Relaxed structures: YBiO3

In YBiO3, one Bi atom in 8 was replaced by Zn, Ge or Pb. All runs used one cell of 40 atoms, in which the atoms and the lattice relaxed.

YBiO3 (C2/c), relaxed in HSE06:
{"group": "C2/c", "cell": {"a": 10.444, "b": 6.247, "c": 10.644, "beta": 108.66}, "sites": [["Bi", "8f", 0.138, 0.1545, 0.6386], ["O", "8f", 0.0782, 0.1684, 0.0805], ["O", "8f", 0.1489, 0.0343, 0.827], ["O", "8f", 0.1704, 0.4624, 0.3634], ["Y", "4c", 0.25, 0.25, 0], ["Y", "4e", 0, 0.253, 0.25]]}

YBiO3 (C2/c), relaxed in PBEsol:
{"group": "C2/c", "cell": {"a": 10.348, "b": 6.168, "c": 10.583, "beta": 108.68}, "sites": [["Bi", "8f", 0.1352, 0.1682, 0.6326], ["O", "8f", 0.0745, 0.1685, 0.0763], ["O", "8f", 0.1501, 0.0373, 0.8243], ["O", "8f", 0.1701, 0.4553, 0.3703], ["Y", "4c", 0.25, 0.25, 0], ["Y", "4e", 0, 0.2475, 0.25]]}

Zn substituting for Bi in YBiO3 (C2/c), 1 in 8, spin-polarized, relaxed in HSE06:
40
Lattice="-0.0228 6.2138 0.0018 -10.3199 0.0379 0.145 1.6823 -3.111 9.9128" pbc="T T T"
Y -2.554 4.62 0.09
O -9.793 1.135 0.929
O -4.675 4.173 0.854
O -7.358 -0.318 1.241
Bi -4.305 2.114 1.419
O -2.265 2.778 1.372
Bi -9.431 5.343 1.507
O -1.79 -0.402 1.881
O -7.264 2.766 1.938
Y -0.856 1.597 2.527
Y -6.06 4.686 2.621
O -4.696 2.987 3.286
O -4.646 -0.11 3.517
O -9.417 0.134 3.494
O 0.539 3.003 3.606
Bi -2.704 -1.002 3.734
Bi -7.9 2.08 3.805
O -2.251 1.064 4.191
O -7.257 4.169 4.559
Y -4.323 1.623 5.006
Y -9.374 -1.447 5.205
O -6.585 1.693 5.592
O -1.244 -1.052 5.738
O -4.17 3.478 6.213
Zn -6.098 3.794 6.184
Bi -0.882 0.977 6.451
O -9.205 0.234 6.629
O 0.995 3.2 6.652
O -3.74 0.39 6.767
Y -2.761 -1.579 7.433
Y -7.792 1.643 7.588
O -6.701 3.567 8.016
O -1.304 0.106 8.321
Bi 0.628 -2.121 8.522
O -1.38 3.279 8.631
Bi -4.358 1.097 8.701
O -6.395 0.464 8.827
O -4.03 -0.973 9.195
O 1.162 2.077 9.189
Y -6.117 -1.544 9.829

Zn substituting for Bi in YBiO3 (C2/c), 1 in 8, spin-polarized, relaxed in PBEsol:
40
Lattice="-0.004 6.0789 0.0101 -10.2175 0.0063 0.1163 1.6833 -3.0248 9.8701" pbc="T T T"
Y -2.507 4.447 0.121
O -4.649 4.113 0.82
O -9.713 1.063 0.853
O -7.227 5.674 1.081
O -2.278 2.516 1.239
Bi -9.354 5.058 1.344
Bi -4.379 1.957 1.421
O -7.054 2.589 1.926
O -1.632 5.483 1.951
Y -0.849 1.483 2.502
Y -6.01 4.597 2.627
O -4.528 3.012 3.267
O -9.236 0.093 3.412
O -4.626 -0.019 3.463
O 0.516 2.936 3.54
Bi -2.72 -1.102 3.812
Bi -7.824 1.909 3.784
O -2.194 1.05 4.199
O -7.177 4.088 4.519
Y -4.235 1.632 5.003
Y -9.309 -1.452 5.129
O -6.441 1.642 5.587
O -1.255 -1.06 5.692
O -4.091 3.619 6.029
Zn -6.035 3.745 6.095
Bi -0.907 1.055 6.417
O -9.087 0.223 6.516
O 0.962 3.135 6.654
O -3.48 0.607 6.829
Y -2.735 -1.476 7.42
Y -7.705 1.608 7.517
O -6.56 3.511 7.93
O -1.117 0.003 8.288
Bi 0.562 -1.942 8.515
O -1.4 3.172 8.624
Bi -4.343 1.253 8.819
O -6.404 0.535 8.944
O -3.992 -0.898 9.155
O 1.193 1.988 9.191
Y -6.058 -1.512 9.769

Zn substituting for Bi in YBiO3 (C2/c), 1 in 8, spin-polarized, relaxed in r2SCAN:
40
Lattice="-0.0102 6.1614 0.0011 -10.2998 0.0166 0.124 1.6933 -3.0823 9.9398" pbc="T T T"
Y -2.534 4.551 0.096
O -4.671 4.133 0.832
O -9.779 1.093 0.896
O -7.331 5.8 1.167
O -2.272 2.661 1.31
Bi -4.336 2.03 1.403
Bi -9.409 5.207 1.418
O -1.728 -0.491 1.915
O -7.223 2.698 1.928
Y -0.852 1.545 2.531
Y -6.052 4.635 2.63
O -4.648 2.964 3.271
O -4.637 -0.111 3.527
O -9.362 0.094 3.457
O 0.535 2.954 3.621
Bi -2.701 -1.07 3.782
Bi -7.883 1.972 3.795
O -2.229 1.036 4.206
O -7.228 4.13 4.557
Y -4.295 1.612 5.02
Y -9.355 -1.464 5.19
O -6.53 1.671 5.613
O -1.248 -1.05 5.738
O -4.14 3.539 6.146
Zn -6.076 3.777 6.153
Bi -0.889 1.018 6.454
O -9.173 0.247 6.576
O 0.987 3.189 6.702
O -3.644 0.478 6.831
Y -2.752 -1.542 7.453
Y -7.76 1.628 7.577
O -6.64 3.55 7.991
O -1.211 0.066 8.33
Bi 0.609 -2.037 8.574
O -1.378 3.249 8.683
Bi -4.346 1.167 8.787
O -6.398 0.501 8.914
O -4.012 -0.945 9.216
O 1.197 2.052 9.235
Y -6.098 -1.537 9.838

Ge substituting for Bi in YBiO3 (C2/c), 1 in 8, spin-polarized, relaxed in HSE06:
40
Lattice="0.0266 6.2664 0.0124 -10.4331 -0.0444 0.0212 1.7972 -3.1054 10.0536" pbc="T T T"
Y -2.584 4.678 0.015
O -9.873 1.024 0.806
O -4.668 4.183 0.82
O -7.438 -0.249 1.363
Bi -4.242 2.16 1.408
O -2.238 2.907 1.405
Bi -9.416 5.273 1.418
O -2.125 -0.206 1.714
O -7.33 2.899 1.737
Y -0.824 1.594 2.503
Y -6.036 4.719 2.577
O 0.442 -0.204 3.287
O -4.754 2.915 3.307
Bi -2.639 -0.957 3.61
O -4.644 -0.2 3.619
Bi -7.869 2.171 3.63
O 0.56 2.924 3.619
O -2.228 1.064 4.207
O -7.459 4.169 4.214
Y -4.289 1.537 5.013
Y -9.48 4.666 5.067
O -1.188 -1.066 5.84
O -6.34 2.059 5.92
O -9.19 0.17 6.454
Bi -0.776 0.949 6.453
O -4.068 3.416 6.463
Ge -5.848 3.677 6.594
O -3.705 0.357 6.82
O -9.147 3.246 6.782
Y -2.609 -1.548 7.548
Y -7.826 1.489 7.563
O -6.439 3.39 8.255
O -1.21 0.156 8.365
Bi 0.764 -2.161 8.621
Bi -4.363 1.017 8.733
O -1.206 3.347 8.67
O -6.387 0.322 8.775
O -3.961 -1.016 9.261
O 1.275 2.1 9.26
Y -6.032 -1.528 10.05

Ge substituting for Bi in YBiO3 (C2/c), 1 in 8, spin-polarized, relaxed in PBEsol (doubtful: this method may have relaxed the cell to another structure than the given one):
40
Lattice="0.0038 6.1127 0.0165 -10.2805 -0.006 0.0619 1.7424 -3.0287 9.9321" pbc="T T T"
Y -2.533 4.477 0.059
O -9.777 1.046 0.775
O -4.671 4.119 0.794
O -2.282 2.593 1.249
O -7.301 5.747 1.177
Bi -4.354 2.003 1.418
Bi -9.393 5.082 1.37
O -1.829 -0.491 1.843
O -7.113 2.675 1.862
Y -0.837 1.5 2.485
Y -6.024 4.601 2.601
O -9.529 -0.039 3.317
O -4.539 3.011 3.295
O -4.662 -0.052 3.539
O 0.536 2.925 3.52
Bi -2.705 -1.058 3.735
Bi -7.845 1.918 3.726
O -2.184 1.057 4.198
O -7.235 4.049 4.437
Y -9.376 -1.502 5.043
Y -4.221 1.605 5.011
O -1.228 -1.072 5.706
O -6.287 1.971 5.845
O -4.146 3.599 6.193
Ge -6.002 3.778 6.273
O -9.063 0.227 6.389
Bi -0.84 1.026 6.39
O 1.108 3.169 6.68
O -3.454 0.585 6.835
Y -2.646 -1.472 7.467
Y -7.735 1.53 7.532
O -6.496 3.49 8.032
O -1.073 0.024 8.281
Bi 0.657 -2.009 8.549
O -1.331 3.207 8.628
Bi -4.318 1.203 8.795
O -6.368 0.482 8.903
O -3.943 -0.925 9.178
O 1.227 2.017 9.209
Y -6.011 -1.483 9.908

Ge substituting for Bi in YBiO3 (C2/c), 1 in 8, spin-polarized, relaxed in r2SCAN:
40
Lattice="0.0255 6.2245 0.0102 -10.413 -0.0425 0.0178 1.7975 -3.0885 10.0617" pbc="T T T"
Y -2.573 4.634 0.015
O -9.864 1.011 0.782
O -4.675 4.145 0.798
O -7.411 -0.29 1.3
Bi -4.251 2.09 1.386
O -2.235 2.836 1.364
Bi -9.41 5.186 1.376
O -2.107 -0.246 1.742
O -7.312 2.848 1.763
Y -0.819 1.559 2.507
Y -6.03 4.671 2.58
O 0.487 -0.208 3.273
O -4.713 2.899 3.293
Bi -2.64 -1.006 3.65
O -4.645 -0.204 3.637
O 0.558 2.883 3.648
Bi -7.852 2.091 3.664
O -2.209 1.047 4.226
O -7.414 4.114 4.258
Y -4.273 1.538 5.022
Y -9.484 -1.588 5.057
O -1.198 -1.062 5.82
O -6.34 2.043 5.901
O -9.166 0.194 6.426
Bi -0.786 0.984 6.44
O -4.087 3.459 6.405
Ge -5.88 3.705 6.528
O -9.154 3.231 6.802
O -3.653 0.415 6.853
Y -2.611 -1.528 7.548
Y -7.807 1.495 7.569
O -6.439 3.411 8.211
O -1.166 0.135 8.36
Bi 0.758 -2.1 8.654
O -1.221 3.332 8.705
O -6.377 0.371 8.838
Bi -4.336 1.074 8.788
O -3.945 -0.997 9.275
O 1.286 2.086 9.288
Y -6.022 -1.521 10.046

Pb substituting for Bi in YBiO3 (C2/c), 1 in 8, spin-polarized, relaxed in HSE06:
40
Lattice="-0.0052 6.2547 0.0081 -10.4289 0.0087 0.0415 1.7922 -3.1161 10.0433" pbc="T T T"
Y -2.594 4.704 0.024
O -4.676 4.18 0.828
O -9.886 1.085 0.861
O -7.436 -0.185 1.389
Bi -4.231 2.15 1.399
O -2.24 2.911 1.42
Bi -9.45 5.317 1.428
O -2.111 -0.213 1.756
O -7.417 2.977 1.808
Y -0.841 1.586 2.531
Y -6.061 4.712 2.52
O 0.493 -0.198 3.304
O -4.832 2.877 3.284
O -4.663 -0.248 3.644
Bi -2.656 -0.971 3.653
Bi -7.87 2.132 3.686
O 0.574 2.903 3.661
O -2.243 1.05 4.23
O -7.39 4.191 4.364
Y -4.337 1.546 5.037
Y 0.875 4.678 5.05
O -1.173 -1.055 5.844
O -6.405 1.955 5.851
O -3.922 3.369 6.346
Pb -5.993 4.087 6.328
Bi -0.741 0.973 6.437
O -9.177 0.187 6.496
O -3.854 0.211 6.772
O -9.204 3.243 6.767
Y -2.578 -1.583 7.542
Y -7.782 1.55 7.556
O -1.316 0.241 8.332
O -6.716 3.537 8.295
Bi 0.856 -2.176 8.614
Bi -4.32 0.998 8.672
O -1.186 3.38 8.707
O -6.36 0.391 8.801
O -3.969 -1.026 9.27
O 1.262 2.075 9.26
Y -6.058 -1.47 10.068

Pb substituting for Bi in YBiO3 (C2/c), 1 in 8, spin-polarized, relaxed in PBEsol:
40
Lattice="-0.087 6.1734 0.0579 -10.3277 0.1459 0.0498 1.8072 -3.0183 9.9048" pbc="T T T"
Y -7.772 1.686 0.061
O -9.864 1.232 0.819
O -4.757 4.23 0.779
O -7.433 -0.205 1.265
O -2.309 2.795 1.258
Bi -4.368 2.157 1.438
Bi -9.587 5.34 1.515
O -1.919 -0.362 1.831
O -7.166 2.81 1.916
Y -0.911 1.612 2.485
Y -6.12 4.756 2.512
O -4.616 3.156 3.347
O -9.72 0.168 3.391
O -4.665 -0.012 3.47
O 0.447 3.01 3.562
Bi -2.718 -0.976 3.722
Bi -7.927 2.158 3.814
O -2.235 1.133 4.239
O -7.389 4.33 4.353
Y -9.414 -1.356 5.033
Y -4.337 1.652 4.982
O -1.154 -0.994 5.736
O -6.391 2.071 5.753
Bi -0.682 1.137 6.226
Pb -5.843 4.313 6.27
O -9.049 0.31 6.507
O -3.839 3.233 6.474
O -4.096 0.02 6.576
O 1.094 3.117 6.635
Y -2.464 -1.509 7.479
Y -7.669 1.705 7.532
O -1.572 0.549 8.1
O -6.794 3.758 8.178
Bi 1.036 -2.032 8.495
Bi -4.184 1.104 8.527
O -6.277 0.589 8.828
O -1.158 3.547 8.786
O -3.872 -0.963 9.181
O 1.263 2.073 9.216
Y -0.838 1.662 9.953

Pb substituting for Bi in YBiO3 (C2/c), 1 in 8, spin-polarized, relaxed in r2SCAN:
40
Lattice="-0.0248 6.2061 0.0165 -10.4 0.0416 0.0295 1.8087 -3.084 10.0601" pbc="T T T"
Y -7.827 1.664 0.028
O -9.877 1.092 0.83
O -4.689 4.149 0.804
O -7.408 -0.184 1.343
Bi -4.232 2.087 1.363
O -2.228 2.865 1.356
Bi -9.444 5.244 1.406
O -2.125 -0.224 1.784
O -7.431 2.958 1.838
Y -0.843 1.562 2.528
Y -6.06 4.676 2.51
O 0.495 -0.214 3.295
O -4.812 2.848 3.269
Bi -2.633 -1.013 3.694
O -4.65 -0.278 3.682
Bi -7.847 2.094 3.741
O 0.546 2.839 3.735
O -2.227 1.041 4.264
O -7.381 4.2 4.361
Y -4.342 1.538 5.037
Y 0.877 4.646 5.075
O -1.161 -1.018 5.841
O -6.399 2.002 5.83
Pb -5.9 4.189 6.317
Bi -0.709 1.062 6.37
O -3.858 3.296 6.384
O -9.123 0.25 6.481
O -4.01 0.1 6.759
O 1.187 3.209 6.769
Y -2.53 -1.555 7.554
Y -7.729 1.608 7.569
O -1.421 0.384 8.27
O -6.706 3.612 8.276
Bi 0.936 -2.089 8.662
Bi -4.257 1.039 8.673
O -1.157 3.468 8.819
O -6.324 0.489 8.888
O -3.92 -1.008 9.301
O 1.283 2.077 9.302
Y -0.801 1.61 10.078
